Relaxed structures from a DFT study of SiCl4 adsorbed on hydroxylated bixbyite In2O3(111), with 3.4 bridging OH per nm²

They can include metastable forms and reference structures, such as a clean host or a free molecule. Learned potentials proposed many of the starting structures, and made any amorphous part.

A slab (Cl4H12In48O78Si), relaxed in r2SCAN+rVV10 with the first 49 atoms held:
143
Lattice="14.3236 0 0 -7.1618 12.4046 0 0 0 32" pbc="T T F"
H 4.276 0.312 5.001
H 11.913 3.546 5
H 5.291 8.563 5
H 0.086 6.326 5.257
H -1.729 9.163 5.256
H 1.632 9.319 5.257
O 4.125 0.157 5.938
O 12.12 3.493 5.937
O 5.232 8.755 5.94
O -0.043 6.332 6.211
O 1.694 9.202 6.211
O -1.659 9.272 6.21
O 3.449 5.996 6.622
O -3.696 6.417 6.621
O 0.241 12.394 6.621
O 8.838 3.029 6.812
O 5.363 3.233 6.812
O 7.277 6.14 6.812
O 10.528 0.131 6.859
O 2.008 3.218 6.858
O 8.942 9.053 6.859
In -1.904 5.331 7.169
In 3.492 8.091 7.17
In -1.595 11.385 7.169
In 3.666 1.933 7.328
In 7.031 1.986 7.265
In 10.812 2.209 7.328
In 9.084 5.096 7.264
In 5.364 5.319 7.264
In 7 8.26 7.328
In -0.003 8.269 7.389
In 1.7 5.216 7.525
In -3.497 8.32 7.525
In 1.79 11.269 7.525
In 0.347 2.245 7.673
In -5.394 10.978 7.673
In 5.04 11.583 7.672
O 1.87 0.644 7.817
O 12.826 1.298 7.816
O 6.782 10.46 7.818
O -0.257 4.351 8.133
O 3.517 10.007 8.134
O -3.268 10.448 8.133
O 5.279 0.783 8.196
O 11.002 4.181 8.196
O 5.197 7.437 8.195
O -1.653 7.294 8.305
O 1.667 7.327 8.305
O -0.021 10.185 8.306
O 7.339 2.215 9.341
O 5.438 4.946 9.316
O 8.719 5.198 9.325
O 10.542 1.853 9.547
O 3.477 2.332 9.515
O 7.446 8.216 9.512
O 1.936 4.879 9.68
O -3.907 8.273 9.682
O 1.966 11.659 9.721
O 0.283 2.013 9.847
O -5.552 11.132 9.841
O 5.26 11.645 9.851
In 2.069 0.861 10.158
In 5.447 1.272 10.213
In 12.527 1.341 10.17
In 10.498 4.041 10.217
In 5.548 7.066 10.202
In 6.889 10.178 10.162
In -0.003 4.131 10.298
In 7.147 4.13 10.338
In -3.579 10.323 10.31
In 3.571 10.316 10.302
In 3.808 4.209 10.443
In 8.892 6.985 10.448
In -2.063 7.383 10.444
In 1.775 6.918 10.455
In 0.271 10.482 10.467
In 8.792 1.209 10.558
O -0.305 6.24 10.764
O 1.886 9.013 10.767
O -1.604 9.516 10.778
O 5.189 9.029 10.942
O -3.223 12.369 10.942
O -1.933 3.37 10.972
O 10.833 5.927 11.117
O 3.751 6.412 11.128
O 6.96 0.076 11.198
O 5.575 3.055 11.339
O 8.854 3.346 11.402
O 6.985 6.032 11.351
O 1.649 0.93 12.266
O 12.574 0.95 12.337
O 7.173 10.469 12.289
O 3.303 4.057 12.444
O 9.013 7.502 12.437
O 0.304 3.958 12.458
O -3.888 10.181 12.478
O 3.579 10.629 12.463
O 9.274 1.06 12.648
O 1.464 6.967 12.802
O -1.872 7.575 12.818
O 0.345 10.178 12.776
In -0.369 5.998 12.941
In 2.085 9.068 12.96
In -1.79 9.647 12.963
In -1.553 2.988 13.118
In 5.356 9.384 13.112
In -3.683 12.312 13.107
In 7.152 12.38 13.19
In 3.475 6.043 13.326
In 10.628 6.329 13.3
In 5.138 3.162 13.41
In 7.243 6.31 13.423
In 0.148 12.364 13.372
In 10.851 0.031 13.537
In 1.897 2.907 13.466
In 8.686 3.016 13.493
In 8.745 9.292 13.466
O -2.052 4.944 13.712
O 6.868 2.033 13.783
O 8.917 5.081 13.817
O 3.769 8.126 13.761
O -1.804 11.56 13.787
O 5.451 5.223 13.853
O 3.638 1.802 14.029
O 6.907 8.294 14.039
O 0.102 1.936 14.291
O -5.518 11.389 14.389
O 5.477 11.352 14.363
O 1.878 11.717 14.633
O 11.48 1.823 14.689
O 2.19 4.769 14.679
O -4.11 8.097 14.67
H -0.106 1.82 15.244
H 5.587 11.389 15.325
H -5.493 11.519 15.344
H 2.297 4.774 15.634
H -4.189 7.97 15.62
H 1.844 11.946 15.57
Cl 9.077 2.72 15.985
Si 11.323 1.93 16.298
Cl 13.33 1.012 16.855
Cl 11.791 3.709 17.197
Cl 10.428 0.394 17.395

A slab (Cl4H12In48O78Si), relaxed in r2SCAN+rVV10 with the first 49 atoms held:
143
Lattice="14.3236 0 0 -7.1618 12.4046 0 0 0 32" pbc="T T F"
H 4.276 0.312 5.001
H 11.913 3.546 5
H 5.291 8.563 5
H 0.086 6.326 5.257
H -1.729 9.163 5.256
H 1.632 9.319 5.257
O 4.125 0.157 5.938
O 12.12 3.493 5.937
O 5.232 8.755 5.94
O -0.043 6.332 6.211
O 1.694 9.202 6.211
O -1.659 9.272 6.21
O 3.449 5.996 6.622
O -3.696 6.417 6.621
O 0.241 12.394 6.621
O 8.838 3.029 6.812
O 5.363 3.233 6.812
O 7.277 6.14 6.812
O 10.528 0.131 6.859
O 2.008 3.218 6.858
O 8.942 9.053 6.859
In -1.904 5.331 7.169
In 3.492 8.091 7.17
In -1.595 11.385 7.169
In 3.666 1.933 7.328
In 7.031 1.986 7.265
In 10.812 2.209 7.328
In 9.084 5.096 7.264
In 5.364 5.319 7.264
In 7 8.26 7.328
In -0.003 8.269 7.389
In 1.7 5.216 7.525
In -3.497 8.32 7.525
In 1.79 11.269 7.525
In 0.347 2.245 7.673
In -5.394 10.978 7.673
In 5.04 11.583 7.672
O 1.87 0.644 7.817
O 12.826 1.298 7.816
O 6.782 10.46 7.818
O -0.257 4.351 8.133
O 3.517 10.007 8.134
O -3.268 10.448 8.133
O 5.279 0.783 8.196
O 11.002 4.181 8.196
O 5.197 7.437 8.195
O -1.653 7.294 8.305
O 1.667 7.327 8.305
O -0.021 10.185 8.306
O 7.339 2.215 9.341
O 5.438 4.947 9.315
O 8.719 5.198 9.325
O 10.542 1.853 9.547
O 3.476 2.333 9.514
O 7.446 8.216 9.512
O 1.935 4.879 9.68
O -3.907 8.273 9.681
O 1.967 11.659 9.72
O 0.282 2.013 9.847
O -5.552 11.131 9.841
O 5.26 11.645 9.851
In 2.069 0.861 10.158
In 5.447 1.272 10.213
In 12.527 1.341 10.171
In 10.498 4.041 10.218
In 5.547 7.066 10.202
In 6.889 10.178 10.163
In -0.004 4.131 10.298
In 7.147 4.13 10.338
In -3.579 10.323 10.31
In 3.572 10.316 10.303
In 3.808 4.209 10.443
In 8.892 6.985 10.448
In -2.063 7.383 10.444
In 1.775 6.918 10.456
In 0.272 10.482 10.467
In 8.792 1.209 10.558
O -0.305 6.24 10.764
O 1.886 9.013 10.768
O -1.604 9.516 10.778
O 5.189 9.029 10.943
O -3.223 12.369 10.942
O -1.934 3.37 10.973
O 10.833 5.927 11.117
O 3.75 6.412 11.128
O 6.96 0.075 11.197
O 5.574 3.056 11.338
O 8.854 3.346 11.401
O 6.985 6.033 11.352
O 1.649 0.931 12.265
O 12.573 0.95 12.337
O 7.172 10.469 12.29
O 3.302 4.058 12.444
O 9.013 7.502 12.438
O 0.304 3.958 12.459
O -3.889 10.181 12.478
O 3.579 10.63 12.464
O 9.275 1.06 12.647
O 1.463 6.968 12.802
O -1.872 7.575 12.818
O 0.346 10.179 12.777
In -0.369 5.998 12.941
In 2.086 9.068 12.961
In -1.79 9.647 12.964
In -1.553 2.988 13.12
In 5.356 9.385 13.113
In -3.684 12.312 13.108
In 7.152 12.381 13.19
In 3.475 6.043 13.327
In 10.628 6.329 13.301
In 5.136 3.162 13.41
In 7.243 6.31 13.423
In 0.148 12.364 13.373
In 10.851 0.032 13.538
In 1.896 2.907 13.467
In 8.684 3.017 13.493
In 8.745 9.292 13.467
O -2.052 4.945 13.712
O 6.866 2.033 13.778
O 8.917 5.08 13.818
O 3.769 8.126 13.762
O -1.805 11.56 13.787
O 5.451 5.223 13.852
O 3.637 1.801 14.029
O 6.906 8.295 14.04
O 0.102 1.935 14.292
O -5.517 11.389 14.388
O 5.478 11.355 14.366
O 1.878 11.718 14.634
O 11.481 1.826 14.692
O 2.191 4.768 14.679
O -4.111 8.096 14.67
H -0.107 1.82 15.245
H 5.587 11.394 15.327
H -5.494 11.52 15.343
H 2.293 4.774 15.635
H -4.188 7.971 15.621
H 1.846 11.957 15.57
Cl 9.065 2.706 15.98
Si 11.325 1.93 16.301
Cl 13.333 1.03 16.862
Cl 11.768 3.712 17.206
Cl 10.433 0.387 17.39

A slab (Cl4H12In48O78Si), relaxed in r2SCAN+rVV10 with the first 49 atoms held:
143
Lattice="14.3236 0 0 -7.1618 12.4046 0 0 0 32" pbc="T T F"
H 4.276 0.312 5.001
H 11.913 3.546 5
H 5.291 8.563 5
H 0.086 6.326 5.257
H -1.729 9.163 5.256
H 1.632 9.319 5.257
O 4.125 0.157 5.938
O 12.12 3.493 5.937
O 5.232 8.755 5.94
O -0.043 6.332 6.211
O 1.694 9.202 6.211
O -1.659 9.272 6.21
O 3.449 5.996 6.622
O -3.696 6.417 6.621
O 0.241 12.394 6.621
O 8.838 3.029 6.812
O 5.363 3.233 6.812
O 7.277 6.14 6.812
O 10.528 0.131 6.859
O 2.008 3.218 6.858
O 8.942 9.053 6.859
In -1.904 5.331 7.169
In 3.492 8.091 7.17
In -1.595 11.385 7.169
In 3.666 1.933 7.328
In 7.031 1.986 7.265
In 10.812 2.209 7.328
In 9.084 5.096 7.264
In 5.364 5.319 7.264
In 7 8.26 7.328
In -0.003 8.269 7.389
In 1.7 5.216 7.525
In -3.497 8.32 7.525
In 1.79 11.269 7.525
In 0.347 2.245 7.673
In -5.394 10.978 7.673
In 5.04 11.583 7.672
O 1.87 0.644 7.817
O 12.826 1.298 7.816
O 6.782 10.46 7.818
O -0.257 4.351 8.133
O 3.517 10.007 8.134
O -3.268 10.448 8.133
O 5.279 0.783 8.196
O 11.002 4.181 8.196
O 5.197 7.437 8.195
O -1.653 7.294 8.305
O 1.667 7.327 8.305
O -0.021 10.185 8.306
O 7.312 2.238 9.315
O 5.461 4.953 9.327
O 8.73 5.247 9.338
O 10.564 1.841 9.511
O 3.483 2.347 9.518
O 7.444 8.207 9.548
O 1.949 4.886 9.685
O -3.924 8.283 9.715
O 1.959 11.642 9.679
O 0.298 2.03 9.842
O 5.273 11.641 9.849
O -5.562 11.142 9.854
In 2.064 0.879 10.162
In 5.427 1.279 10.203
In 12.541 1.36 10.153
In 10.497 4.079 10.211
In 5.572 7.07 10.216
In 6.895 10.18 10.177
In 0.008 4.145 10.308
In 7.172 4.128 10.342
In -3.569 10.341 10.305
In 3.573 10.337 10.297
In 8.77 1.194 10.44
In 1.794 6.928 10.45
In 3.827 4.216 10.458
In 8.881 7.007 10.546
In -2.056 7.402 10.46
In 0.269 10.486 10.456
O -0.289 6.257 10.771
O 1.896 9.025 10.765
O -1.6 9.534 10.772
O -1.939 3.427 10.939
O -3.255 12.388 10.937
O 5.201 9.047 10.966
O 6.888 0.046 11.132
O 3.773 6.42 11.12
O 10.784 5.989 11.179
O 8.888 3.287 11.325
O 5.606 3.04 11.359
O 7.002 6.006 11.403
O 1.679 0.967 12.305
O 12.701 0.964 12.258
O 9.159 0.826 12.442
O 7.217 10.402 12.358
O 0.296 3.945 12.473
O 3.343 4.069 12.46
O -3.86 10.203 12.467
O 3.568 10.69 12.459
O 8.809 7.497 12.634
O 1.517 6.986 12.8
O -1.842 7.618 12.778
O 0.37 10.191 12.805
In 2.114 9.086 12.947
In -0.309 6.03 12.955
In -1.761 9.68 12.967
In -1.658 3.059 13.1
In 5.309 9.55 13.1
In -3.645 12.351 13.104
In 0.028 0.009 13.19
In 3.529 6.055 13.317
In 0.185 12.394 13.328
In 9.022 2.859 13.398
In 5.248 3.135 13.433
In -3.62 6.365 13.358
In 10.865 0.187 13.462
In 1.913 2.941 13.476
In 7.387 6.037 13.495
In 8.833 9.363 13.541
O 9.147 4.92 13.713
O 3.839 8.153 13.705
O -1.952 5.063 13.78
O -1.771 11.61 13.768
O 7.077 2.111 13.853
O 5.496 5.208 13.851
O 3.69 1.836 14.036
O 10.951 2.245 14.023
O 5.486 11.572 14.282
O 0.068 1.95 14.387
O -5.466 11.411 14.412
O 6.742 8.68 14.536
O -3.924 8.246 14.642
O 2.216 4.806 14.683
O 1.94 11.918 14.669
H 5.49 11.286 15.22
H -0.075 1.932 15.34
H -5.453 11.466 15.376
H 2.36 4.816 15.634
H -4.173 8.038 15.551
H 1.894 11.931 15.629
Cl 8 6.537 15.948
Si 6.503 8.39 16.129
Cl 5.056 9.982 16.656
Cl 5.146 6.984 16.824
Cl 7.993 9.295 17.296

A slab (Cl4H12In48O78Si), relaxed in r2SCAN+rVV10 with the first 49 atoms held:
143
Lattice="14.3236 0 0 -7.1618 12.4046 0 0 0 32" pbc="T T F"
H 4.276 0.312 5.001
H 11.913 3.546 5
H 5.291 8.563 5
H 0.086 6.326 5.257
H -1.729 9.163 5.256
H 1.632 9.319 5.257
O 4.125 0.157 5.938
O 12.12 3.493 5.937
O 5.232 8.755 5.94
O -0.043 6.332 6.211
O 1.694 9.202 6.211
O -1.659 9.272 6.21
O 3.449 5.996 6.622
O -3.696 6.417 6.621
O 0.241 12.394 6.621
O 8.838 3.029 6.812
O 5.363 3.233 6.812
O 7.277 6.14 6.812
O 10.528 0.131 6.859
O 2.008 3.218 6.858
O 8.942 9.053 6.859
In -1.904 5.331 7.169
In 3.492 8.091 7.17
In -1.595 11.385 7.169
In 3.666 1.933 7.328
In 7.031 1.986 7.265
In 10.812 2.209 7.328
In 9.084 5.096 7.264
In 5.364 5.319 7.264
In 7 8.26 7.328
In -0.003 8.269 7.389
In 1.7 5.216 7.525
In -3.497 8.32 7.525
In 1.79 11.269 7.525
In 0.347 2.245 7.673
In -5.394 10.978 7.673
In 5.04 11.583 7.672
O 1.87 0.644 7.817
O 12.826 1.298 7.816
O 6.782 10.46 7.818
O -0.257 4.351 8.133
O 3.517 10.007 8.134
O -3.268 10.448 8.133
O 5.279 0.783 8.196
O 11.002 4.181 8.196
O 5.197 7.437 8.195
O -1.653 7.294 8.305
O 1.667 7.327 8.305
O -0.021 10.185 8.306
O 7.313 2.247 9.328
O 5.449 4.945 9.328
O 8.717 5.21 9.328
O 10.549 1.842 9.524
O 3.48 2.344 9.524
O 7.449 8.216 9.524
O 1.94 4.883 9.69
O -3.906 8.28 9.69
O 1.959 11.644 9.69
O 0.291 2.021 9.847
O -5.559 11.139 9.848
O 5.261 11.647 9.847
In 2.056 0.873 10.165
In 5.415 1.283 10.205
In 12.535 1.345 10.164
In 10.501 4.049 10.205
In 5.562 7.07 10.204
In 6.887 10.184 10.165
In 0 4.139 10.314
In -3.58 10.331 10.314
In 3.572 10.336 10.314
In 7.159 4.134 10.367
In 8.758 1.198 10.461
In 3.817 4.217 10.46
In 1.784 6.927 10.456
In 8.902 6.987 10.46
In -2.058 7.392 10.457
In 0.266 10.487 10.457
O -0.293 6.25 10.777
O 1.891 9.026 10.778
O -1.605 9.53 10.778
O -1.934 3.384 10.943
O 5.194 9.039 10.942
O -3.267 12.384 10.943
O 6.875 0.048 11.129
O 10.839 5.931 11.128
O 3.763 6.423 11.128
O 5.598 3.04 11.377
O 8.887 3.329 11.377
O 6.993 6.033 11.376
O 12.645 0.938 12.309
O 1.649 0.981 12.31
O 7.184 10.483 12.309
O 9.131 0.845 12.463
O 0.264 3.946 12.493
O 3.325 4.071 12.462
O 9.022 7.486 12.462
O -3.879 10.2 12.493
O 3.608 10.661 12.493
O 1.491 6.98 12.807
O -1.865 7.62 12.807
O 0.367 10.207 12.807
In -0.348 6.032 12.96
In 2.108 9.088 12.961
In -1.767 9.686 12.961
In -1.698 3.046 13.102
In 5.368 9.412 13.102
In -3.677 12.348 13.102
In 14.321 -0.001 13.206
In 7.329 0.006 13.322
In 3.5 6.05 13.321
In 10.649 6.345 13.322
In 8.963 2.952 13.45
In 5.234 3.163 13.45
In 7.281 6.287 13.45
In 10.832 0.172 13.465
In 1.892 2.934 13.465
In 8.754 9.296 13.464
O -2.018 5.042 13.758
O 3.8 8.136 13.758
O -1.789 11.627 13.76
O 7.053 2.12 13.893
O 8.957 5.049 13.893
O 5.469 5.233 13.892
O 3.673 1.839 14.044
O 10.89 2.261 14.044
O 6.916 8.301 14.044
O 0.028 1.937 14.402
O -5.501 11.408 14.402
O 5.465 11.461 14.402
O 2.178 4.784 14.701
O -4.11 8.124 14.7
O 1.926 11.899 14.7
H -0.113 1.942 15.354
H 5.533 11.337 15.355
H -5.426 11.528 15.354
H 2.37 4.746 15.642
H -4.236 7.98 15.642
H 1.865 12.08 15.643
Cl -0.854 6.561 16.184
Cl 1.905 8.369 16.185
Cl -1.04 9.854 16.185
Si 0.004 8.261 16.872
Cl 0.005 8.258 18.895

A slab (Cl4H12In48O78Si), relaxed in r2SCAN+rVV10 with the first 49 atoms held:
143
Lattice="14.3236 0 0 -7.1618 12.4046 0 0 0 32" pbc="T T F"
H 4.276 0.312 5.001
H 11.913 3.546 5
H 5.291 8.563 5
H 0.086 6.326 5.257
H -1.729 9.163 5.256
H 1.632 9.319 5.257
O 4.125 0.157 5.938
O 12.12 3.493 5.937
O 5.232 8.755 5.94
O -0.043 6.332 6.211
O 1.694 9.202 6.211
O -1.659 9.272 6.21
O 3.449 5.996 6.622
O -3.696 6.417 6.621
O 0.241 12.394 6.621
O 8.838 3.029 6.812
O 5.363 3.233 6.812
O 7.277 6.14 6.812
O 10.528 0.131 6.859
O 2.008 3.218 6.858
O 8.942 9.053 6.859
In -1.904 5.331 7.169
In 3.492 8.091 7.17
In -1.595 11.385 7.169
In 3.666 1.933 7.328
In 7.031 1.986 7.265
In 10.812 2.209 7.328
In 9.084 5.096 7.264
In 5.364 5.319 7.264
In 7 8.26 7.328
In -0.003 8.269 7.389
In 1.7 5.216 7.525
In -3.497 8.32 7.525
In 1.79 11.269 7.525
In 0.347 2.245 7.673
In -5.394 10.978 7.673
In 5.04 11.583 7.672
O 1.87 0.644 7.817
O 12.826 1.298 7.816
O 6.782 10.46 7.818
O -0.257 4.351 8.133
O 3.517 10.007 8.134
O -3.268 10.448 8.133
O 5.279 0.783 8.196
O 11.002 4.181 8.196
O 5.197 7.437 8.195
O -1.653 7.294 8.305
O 1.667 7.327 8.305
O -0.021 10.185 8.306
O 5.474 4.943 9.325
O 8.718 5.179 9.336
O 7.34 2.185 9.354
O 3.483 2.363 9.5
O 7.468 8.201 9.528
O 10.537 1.815 9.56
O 1.938 4.91 9.681
O -3.882 8.27 9.698
O 1.933 11.643 9.705
O 0.297 2.029 9.832
O -5.556 11.141 9.819
O 5.237 11.648 9.84
In 2.06 0.876 10.126
In 6.884 10.188 10.133
In 5.426 1.291 10.199
In 12.552 1.343 10.157
In 10.494 3.995 10.199
In 5.582 7.072 10.205
In 0.013 4.154 10.303
In -3.55 10.337 10.296
In 7.171 4.106 10.37
In 3.813 4.236 10.428
In 3.542 10.34 10.354
In 0.187 10.507 10.389
In 1.775 6.976 10.487
In 8.92 6.971 10.479
In -2.04 7.397 10.472
In 8.774 1.161 10.591
O -0.273 6.264 10.783
O -1.913 3.385 10.925
O 5.182 9.049 10.905
O -1.585 9.535 10.931
O -3.26 12.401 10.885
O 1.748 9.121 10.964
O 10.839 5.881 11.08
O 3.758 6.442 11.081
O 6.883 0.015 11.197
O 5.594 3.04 11.359
O 8.889 3.252 11.407
O 7.024 6.027 11.378
O 7.205 10.479 12.243
O 12.692 0.932 12.289
O 1.651 1.015 12.258
O 3.337 4.09 12.435
O -4.038 10.226 12.361
O 0.301 3.965 12.465
O 9.097 7.435 12.518
O 3.627 10.661 12.514
O 9.065 0.726 12.682
O -1.913 7.523 12.732
O 1.527 7.005 12.803
In -0.295 6.043 12.982
In -3.731 12.367 13.035
In -1.63 3.056 13.08
In 2.208 9.076 13.14
In 5.427 9.426 13.087
In 10.69 6.199 13.241
In -2.215 9.496 13.248
In -7.113 12.401 13.185
In 3.54 6.049 13.299
In 7.116 0.097 13.392
In 5.206 3.202 13.432
In 8.705 9.31 13.414
In 10.956 0.184 13.477
In 1.907 2.949 13.457
In 8.97 2.924 13.5
In 7.306 6.269 13.46
O -1.906 11.513 13.568
O 3.963 8.063 13.678
O -1.941 5.035 13.791
O 7.012 2.195 13.858
O 10.931 2.313 13.919
O 8.986 5.022 13.895
O 5.496 5.238 13.878
O 0.748 10.483 13.945
O 3.682 1.841 13.997
O 6.964 8.282 14.024
O 5.683 11.349 14.312
O 0.055 1.956 14.375
O -5.444 11.452 14.354
O -3.886 8.546 14.552
O 2.204 4.791 14.664
H -0.096 1.961 15.327
O 1.831 8.901 15.325
H 5.474 11.336 15.255
H -5.401 11.594 15.305
H -3.765 8.662 15.5
H 2.276 4.813 15.622
Si 0.726 10.169 15.618
Cl -1.083 8.956 15.656
Cl 3.122 11.887 15.748
H 2.436 8.656 16.029
Cl -0.153 12.156 16.012
Cl 1.125 10.012 17.723

A slab (Cl4H12In48O78Si), relaxed in r2SCAN+rVV10 with the first 49 atoms held:
143
Lattice="14.3236 0 0 -7.1618 12.4046 0 0 0 32" pbc="T T F"
H 4.276 0.312 5.001
H 11.913 3.546 5
H 5.291 8.563 5
H 0.086 6.326 5.257
H -1.729 9.163 5.256
H 1.632 9.319 5.257
O 4.125 0.157 5.938
O 12.12 3.493 5.937
O 5.232 8.755 5.94
O -0.043 6.332 6.211
O 1.694 9.202 6.211
O -1.659 9.272 6.21
O 3.449 5.996 6.622
O -3.696 6.417 6.621
O 0.241 12.394 6.621
O 8.838 3.029 6.812
O 5.363 3.233 6.812
O 7.277 6.14 6.812
O 10.528 0.131 6.859
O 2.008 3.218 6.858
O 8.942 9.053 6.859
In -1.904 5.331 7.169
In 3.492 8.091 7.17
In -1.595 11.385 7.169
In 3.666 1.933 7.328
In 7.031 1.986 7.265
In 10.812 2.209 7.328
In 9.084 5.096 7.264
In 5.364 5.319 7.264
In 7 8.26 7.328
In -0.003 8.269 7.389
In 1.7 5.216 7.525
In -3.497 8.32 7.525
In 1.79 11.269 7.525
In 0.347 2.245 7.673
In -5.394 10.978 7.673
In 5.04 11.583 7.672
O 1.87 0.644 7.817
O 12.826 1.298 7.816
O 6.782 10.46 7.818
O -0.257 4.351 8.133
O 3.517 10.007 8.134
O -3.268 10.448 8.133
O 5.279 0.783 8.196
O 11.002 4.181 8.196
O 5.197 7.437 8.195
O -1.653 7.294 8.305
O 1.667 7.327 8.305
O -0.021 10.185 8.306
O 5.462 4.934 9.327
O 8.722 5.17 9.341
O 7.326 2.22 9.351
O 3.49 2.361 9.52
O 7.462 8.198 9.518
O 10.53 1.829 9.571
O 1.934 4.901 9.682
O -3.908 8.258 9.679
O 1.943 11.655 9.715
O 0.295 2.03 9.839
O -5.562 11.142 9.831
O 5.269 11.65 9.831
In 2.056 0.877 10.14
In 5.41 1.291 10.206
In 12.543 1.343 10.159
In 10.498 4.023 10.207
In 5.579 7.067 10.205
In 6.893 10.18 10.154
In 0.002 4.151 10.304
In -3.584 10.323 10.296
In 3.578 10.322 10.293
In 7.163 4.11 10.374
In 3.805 4.244 10.435
In 1.782 6.961 10.466
In 8.91 6.967 10.465
In -2.06 7.379 10.451
In 0.258 10.463 10.467
In 8.752 1.171 10.573
O -0.282 6.257 10.776
O 1.895 9.045 10.809
O -1.616 9.52 10.775
O -1.926 3.385 10.939
O 5.215 9.032 10.926
O -3.277 12.39 10.91
O 10.833 5.906 11.126
O 3.762 6.438 11.102
O 6.881 0.065 11.159
O 5.611 3.033 11.413
O 8.892 3.26 11.423
O 7.005 6.007 11.377
O 12.669 0.948 12.299
O 1.636 1.009 12.281
O 7.201 10.494 12.283
O 3.279 4.13 12.431
O -3.936 10.174 12.42
O 3.654 10.718 12.393
O 0.275 3.963 12.476
O 9.024 7.461 12.472
O 9.013 0.819 12.736
O 1.485 7.042 12.828
O -1.868 7.583 12.766
O 0.323 10.191 12.789
In -0.324 6.045 12.963
In 2.132 9.189 13.046
In -1.86 9.626 12.98
In -1.652 3.061 13.098
In 5.387 9.439 13.086
In -3.746 12.357 13.062
In 0.023 0.001 13.201
In 3.469 6.128 13.306
In -3.651 6.349 13.326
In 0.055 12.262 13.321
In 5.091 3.309 13.422
In 7.289 6.306 13.45
In 8.75 9.298 13.445
In 10.918 0.152 13.46
In 1.875 2.956 13.464
In 9.066 3.004 13.496
O -1.916 11.588 13.638
O 3.822 8.176 13.718
O -1.988 5.05 13.773
O 8.982 5.067 13.907
O 5.432 5.328 13.873
O 3.664 1.875 13.994
O 10.947 2.243 14.03
O 7.015 2.47 14.029
O 6.928 8.316 14.026
O 0.038 1.957 14.392
O -5.461 11.43 14.368
O 5.563 11.453 14.358
O -4.04 8.181 14.625
O 2.197 4.799 14.675
H 6.963 1.959 14.863
Cl 2.54 11.027 15.169
H -0.101 1.959 15.345
H 5.507 11.312 15.309
H -5.315 11.558 15.312
O 7.054 0.235 15.42
H 2.268 4.83 15.633
H -3.908 8.214 15.576
Cl -0.9 9.661 15.902
Si -0.885 11.698 16.412
Cl -2.863 12.192 16.721
Cl -0.033 11.729 18.263
